Relaxed crystal structures

CsZn4GeAs2 (P4/mmm), relaxed in r2SCAN:
{"group": "P4/mmm", "cell": {"a": 4.082, "c": 10.951}, "sites": [["Cs", "1a", 0, 0, 0], ["Zn", "4i", 0, 0.5, 0.3496], ["Ge", "1b", 0, 0, 0.5], ["As", "2h", 0.5, 0.5, 0.2185]]}

CsCd4As3 (P4/mmm), relaxed in r2SCAN:
{"group": "P4/mmm", "cell": {"a": 4.54, "c": 10.943}, "sites": [["Cs", "1a", 0, 0, 0], ["Cd", "4i", 0, 0.5, 0.3385], ["As", "1b", 0, 0, 0.5], ["As", "2h", 0.5, 0.5, 0.2032]]}

CsCd2As4 (I4/mmm), relaxed in r2SCAN:
{"group": "I4/mmm", "cell": {"a": 7.216, "c": 7.923}, "sites": [["Cs", "2a", 0, 0, 0], ["Cd", "4d", 0, 0.5, 0.25], ["As", "8j", 0.2525, 0.5, 0]]}

Cs2Li3MgAs2 (P3m1), relaxed in r2SCAN:
{"group": "P3m1", "cell": {"a": 4.493, "c": 14.451}, "sites": [["Cs", "1c", "2/3", "1/3", 0.836], ["Cs", "1b", "1/3", "2/3", 0.1785], ["As", "1b", "1/3", "2/3", 0.6463], ["As", "1c", "2/3", "1/3", 0.3889], ["Mg", "1b", "1/3", "2/3", 0.4671], ["Li", "1c", "2/3", "1/3", 0.5835], ["Li", "1a", 0, 0, 0.6399], ["Li", "1a", 0, 0, 0.3745]]}

Cs2Li3MgAs2 (P3m1), relaxed in r2SCAN:
{"group": "P3m1", "cell": {"a": 4.519, "c": 14.694}, "sites": [["Cs", "1c", "2/3", "1/3", 0.836], ["Cs", "1b", "1/3", "2/3", 0.181], ["As", "1b", "1/3", "2/3", 0.6532], ["As", "1c", "2/3", "1/3", 0.3876], ["Li", "1b", "1/3", "2/3", 0.4869], ["Li", "1c", "2/3", "1/3", 0.5897], ["Li", "1a", 0, 0, 0.6473], ["Mg", "1a", 0, 0, 0.3955]]}

CsLiMgAs (P-3m1), relaxed in r2SCAN:
{"group": "P-3m1", "cell": {"a": 4.502, "c": 14.638}, "sites": [["Cs", "2d", "1/3", "2/3", 0.1665], ["As", "2d", "1/3", "2/3", 0.6317], ["Mg", "2d", "1/3", "2/3", 0.4453], ["Li", "2c", 0, 0, 0.3716]]}

CsHg3As2 (P-3m1), relaxed in r2SCAN:
{"group": "P-3m1", "cell": {"a": 6.98, "c": 4.518}, "sites": [["Cs", "1b", 0, 0, 0.5], ["Hg", "3e", 0.5, 0, 0], ["As", "2d", "1/3", "2/3", 0.3613]]}

CsIn4As2 (I4/mmm), relaxed in r2SCAN:
{"group": "I4/mmm", "cell": {"a": 7.791, "c": 7.819}, "sites": [["Cs", "2a", 0, 0, 0], ["As", "4d", 0, 0.5, 0.25], ["In", "8j", 0.2373, 0.5, 0]]}

CsIn3SnAs2 (Imm2), no spin, relaxed in r2SCAN:
{"group": "Imm2", "cell": {"a": 7.66, "b": 7.915, "c": 7.833}, "sites": [["Cs", "2a", 0, 0, 0], ["As", "4c", 0.2494, 0, 0.5089], ["In", "4d", 0, 0.241, 0.4962], ["In", "2b", 0, 0.5, 0.2487], ["Sn", "2b", 0, 0.5, 0.7661]]}

CsIn4SbAs (I-4m2), no spin, relaxed in r2SCAN:
{"group": "I-4m2", "cell": {"a": 7.87, "c": 8.147}, "sites": [["Cs", "2a", 0, 0, 0], ["As", "2c", 0, 0.5, 0.25], ["Sb", "2d", 0, 0.5, 0.75], ["In", "8i", 0.2589, 0, 0.5111]]}

CsIn4SbAs (I-4m2), relaxed in r2SCAN:
{"group": "I-4m2", "cell": {"a": 7.87, "c": 8.147}, "sites": [["Cs", "2a", 0, 0, 0], ["As", "2c", 0, 0.5, 0.25], ["Sb", "2d", 0, 0.5, 0.75], ["In", "8i", 0.2589, 0, 0.5111]]}

CsIn3GaAs2 (Imm2), relaxed in r2SCAN:
{"group": "Imm2", "cell": {"a": 7.692, "b": 7.646, "c": 7.56}, "sites": [["Cs", "2a", 0, 0, 0], ["As", "4c", 0.2535, 0, 0.4784], ["In", "4d", 0, 0.2436, 0.5034], ["In", "2b", 0, 0.5, 0.2257], ["Ga", "2b", 0, 0.5, 0.7581]]}
